Relaxed structures: P4/nmm LaOF(100) on P-3m1 Cs2PtC2(10-10)

4 cells of LaOF(100) on 3 of Cs2PtC2(10-10), with [001] along [1-210]; the film is strained by −2.7% and −3.9% in the plane and +3.3% along its normal. The learned potential PET-MAD placed the film on the substrate, for up to three pairs of terminations. DFT then relaxed up to 6 Å on each side of the interface, with the rest of the substrate held and the rest of the film rigid, and the same atoms of each slab alone.

The interface (30 C, 30 Cs, 36 F, 36 La, 36 O and 15 Pt atoms), relaxed in r2SCAN+rVV10:
183
Lattice="0 5.6382 0 -15.5961 0 0 0 0 56" pbc="T T F"
Cs -11.988 2.84 7.357
Cs -6.789 2.84 7.357
Cs -1.591 2.84 7.357
Pt -15.306 0.009 8.918
C -13.341 0.009 8.928
C -12.074 0.014 8.949
Pt -10.108 0.009 8.918
C -8.142 0.009 8.928
C -6.875 0.014 8.949
Pt -4.909 0.009 8.918
C -2.943 0.009 8.928
C -1.677 0.014 8.949
Cs -14.164 2.823 10.602
Cs -8.965 2.823 10.602
Cs -3.767 2.823 10.602
Cs -11.837 0 12.171
Cs -6.638 0 12.171
Cs -1.439 0 12.171
C -13.631 2.819 13.799
C -12.362 2.819 13.799
Pt -10.397 2.819 13.799
C -8.433 2.819 13.799
C -7.164 2.819 13.799
Pt -5.199 2.819 13.799
C -3.234 2.819 13.799
C -1.965 2.819 13.799
Pt 0 2.819 13.799
Cs -14.157 0 15.427
Cs -8.958 0 15.427
Cs -3.76 0 15.427
Cs -11.837 2.819 17.054
Cs -6.638 2.819 17.054
Cs -1.439 2.819 17.054
C -13.631 0 18.682
C -12.362 0 18.682
Pt -10.397 0 18.682
C -8.433 0 18.682
C -7.164 0 18.682
Pt -5.199 0 18.682
C -3.234 0 18.682
C -1.965 0 18.682
Pt 0 0 18.682
Cs -14.157 2.819 20.309
Cs -8.958 2.819 20.309
Cs -3.76 2.819 20.309
Cs -11.837 0 21.937
Cs -6.638 0 21.937
Cs -1.439 0 21.937
C -13.631 2.819 23.564
C -12.362 2.819 23.564
Pt -10.397 2.819 23.564
C -8.433 2.819 23.564
C -7.164 2.819 23.564
Pt -5.199 2.819 23.564
C -3.234 2.819 23.564
C -1.965 2.819 23.564
Pt 0 2.819 23.564
Cs -14.19 0.001 25.226
Cs -8.984 5.637 25.199
Cs -3.756 5.636 25.223
Cs -11.913 2.821 26.81
Cs -6.632 2.812 26.792
Cs -1.35 2.815 26.792
C -8.727 5.634 28.418
C -13.927 0.004 28.49
C -12.663 0.005 28.498
Pt -10.7 0 28.456
C -7.464 5.635 28.468
Pt -5.5 5.627 28.481
C -3.528 5.619 28.459
C -2.263 5.625 28.491
Pt -0.297 5.637 28.497
Cs -9.14 2.817 29.643
Cs -3.741 2.803 29.645
Cs -14.226 2.82 29.891
F -12.253 1.502 31.924
F -0.516 1.497 31.943
O -12.257 4.311 31.892
O -8.35 4.326 31.886
O -4.409 4.323 31.897
O -0.509 4.307 31.891
La -10.329 5.541 31.925
La -6.382 5.522 31.872
La -2.434 5.534 31.915
F -8.33 1.463 31.979
F -4.426 1.454 32.006
La -14.178 5.556 31.985
F -10.292 1.481 33.944
F -2.468 1.479 33.95
La -12.225 3.087 33.933
La -8.324 3.095 33.918
La -4.435 3.095 33.925
La -0.539 3.086 33.938
O -10.292 4.395 33.946
O -6.381 4.396 33.931
O -2.468 4.398 33.944
F -14.178 1.48 33.969
F -6.383 1.483 33.951
O -14.18 4.391 33.97
O -8.33 4.264 36.048
F -12.229 1.513 36.059
F -8.334 1.516 36.054
F -4.429 1.517 36.057
F -0.53 1.514 36.061
O -12.228 4.262 36.058
O -4.431 4.266 36.05
O -0.534 4.264 36.06
La -14.178 5.551 36.08
La -10.277 5.552 36.064
La -6.381 5.555 36.051
La -2.484 5.554 36.064
F -14.178 1.484 38.153
F -10.279 1.484 38.153
F -6.38 1.484 38.153
F -2.481 1.484 38.153
La -12.23 3.092 38.153
La -8.331 3.092 38.153
La -4.432 3.092 38.153
La -0.533 3.092 38.153
O -14.179 4.37 38.153
O -10.28 4.37 38.153
O -6.381 4.37 38.153
O -2.482 4.37 38.153
F -12.229 1.522 40.249
F -8.33 1.522 40.249
F -4.431 1.522 40.249
F -0.532 1.522 40.249
O -12.229 4.274 40.249
O -8.33 4.274 40.249
O -4.431 4.274 40.249
O -0.532 4.274 40.249
La -14.179 5.552 40.249
La -10.28 5.552 40.249
La -6.381 5.552 40.249
La -2.482 5.552 40.249
F -14.178 1.484 42.346
F -10.279 1.484 42.346
F -6.38 1.484 42.346
F -2.481 1.484 42.346
La -12.23 3.092 42.346
La -8.331 3.092 42.346
La -4.432 3.092 42.346
La -0.533 3.092 42.346
O -14.179 4.37 42.346
O -10.28 4.37 42.346
O -6.381 4.37 42.346
O -2.482 4.37 42.346
F -12.229 1.518 44.447
F -8.33 1.518 44.447
F -4.431 1.518 44.447
F -0.531 1.518 44.447
O -12.229 4.26 44.45
O -8.33 4.26 44.45
O -4.431 4.26 44.45
O -0.532 4.26 44.45
La -14.18 5.544 44.422
La -10.281 5.544 44.422
La -6.382 5.544 44.422
La -2.483 5.544 44.422
F -14.178 1.497 46.526
F -10.279 1.497 46.526
F -6.38 1.497 46.526
F -2.481 1.497 46.526
La -12.23 3.108 46.606
La -8.331 3.108 46.606
La -4.432 3.108 46.606
La -0.533 3.108 46.606
O -14.18 4.41 46.555
O -10.281 4.41 46.555
O -6.382 4.41 46.555
O -2.483 4.41 46.555
F -12.225 1.519 48.539
F -8.326 1.519 48.539
F -4.427 1.519 48.539
F -0.528 1.519 48.539
La -14.179 5.575 48.541
La -10.28 5.575 48.541
La -6.381 5.575 48.541
La -2.482 5.575 48.541
O -12.228 4.383 48.632
O -8.329 4.383 48.632
O -4.43 4.383 48.632
O -0.53 4.383 48.632

The strained slab of P4/nmm LaOF(100) alone (36 F, 36 La and 36 O atoms), relaxed in r2SCAN+rVV10:
108
Lattice="0 5.6382 0 -15.5961 0 0 0 0 30.24" pbc="T T F"
F -12.226 1.522 6.806
F -8.331 1.522 6.806
F -4.429 1.522 6.806
F -0.533 1.522 6.806
O -12.228 4.4 6.754
O -8.329 4.4 6.754
O -4.43 4.4 6.754
O -0.531 4.4 6.754
La -14.178 5.586 6.867
La -10.278 5.585 6.871
La -6.38 5.586 6.868
La -2.481 5.586 6.871
F -14.178 1.506 8.849
F -6.38 1.506 8.849
La -12.228 3.112 8.758
La -8.329 3.112 8.758
La -4.43 3.112 8.758
La -0.531 3.112 8.758
O -14.178 4.416 8.824
O -10.279 4.415 8.826
O -6.38 4.416 8.825
O -2.481 4.415 8.825
F -10.279 1.506 8.851
F -2.481 1.506 8.851
F -12.228 1.521 10.923
F -8.329 1.521 10.924
F -4.43 1.521 10.923
F -0.531 1.521 10.923
O -12.228 4.268 10.919
O -8.329 4.268 10.919
O -4.43 4.268 10.919
O -0.531 4.268 10.919
La -14.178 5.559 10.947
La -10.279 5.559 10.948
La -6.38 5.559 10.947
La -2.481 5.559 10.948
F -14.177 1.487 13.023
F -10.278 1.487 13.023
F -6.379 1.487 13.023
F -2.48 1.487 13.023
La -12.229 3.095 13.023
La -8.33 3.095 13.023
La -4.431 3.095 13.023
La -0.532 3.095 13.023
O -14.178 4.373 13.022
O -10.278 4.373 13.022
O -6.379 4.373 13.022
O -2.48 4.373 13.022
F -12.228 1.525 15.119
F -8.329 1.525 15.119
F -4.43 1.525 15.119
F -0.531 1.525 15.119
O -12.228 4.277 15.119
O -8.329 4.277 15.119
O -4.43 4.277 15.119
O -0.531 4.277 15.119
La -14.178 5.555 15.119
La -10.279 5.555 15.119
La -6.38 5.555 15.119
La -2.481 5.555 15.119
F -14.177 1.487 17.216
F -10.278 1.487 17.216
F -6.379 1.487 17.216
F -2.48 1.487 17.216
La -12.229 3.095 17.216
La -8.33 3.095 17.216
La -4.431 3.095 17.216
La -0.532 3.095 17.216
O -14.178 4.373 17.215
O -10.278 4.373 17.215
O -6.379 4.373 17.215
O -2.48 4.373 17.215
F -12.227 1.521 19.317
F -8.328 1.521 19.317
F -4.429 1.521 19.317
F -0.53 1.521 19.317
O -12.228 4.263 19.319
O -8.329 4.263 19.319
O -4.43 4.263 19.319
O -0.531 4.263 19.319
La -14.179 5.547 19.292
La -10.28 5.547 19.292
La -6.381 5.547 19.292
La -2.482 5.547 19.292
F -14.177 1.5 21.396
F -10.278 1.5 21.396
F -6.379 1.5 21.396
F -2.48 1.5 21.396
O -14.179 4.413 21.425
O -10.28 4.413 21.425
O -6.381 4.413 21.425
O -2.482 4.413 21.425
La -12.229 3.111 21.476
La -8.33 3.111 21.476
La -4.431 3.111 21.476
La -0.532 3.111 21.476
F -12.224 1.522 23.409
F -8.325 1.522 23.409
F -4.426 1.522 23.409
F -0.527 1.522 23.409
La -14.178 5.578 23.411
La -10.279 5.578 23.411
La -6.38 5.578 23.411
La -2.481 5.578 23.411
O -12.226 4.386 23.502
O -8.328 4.386 23.502
O -4.429 4.386 23.502
O -0.529 4.386 23.502
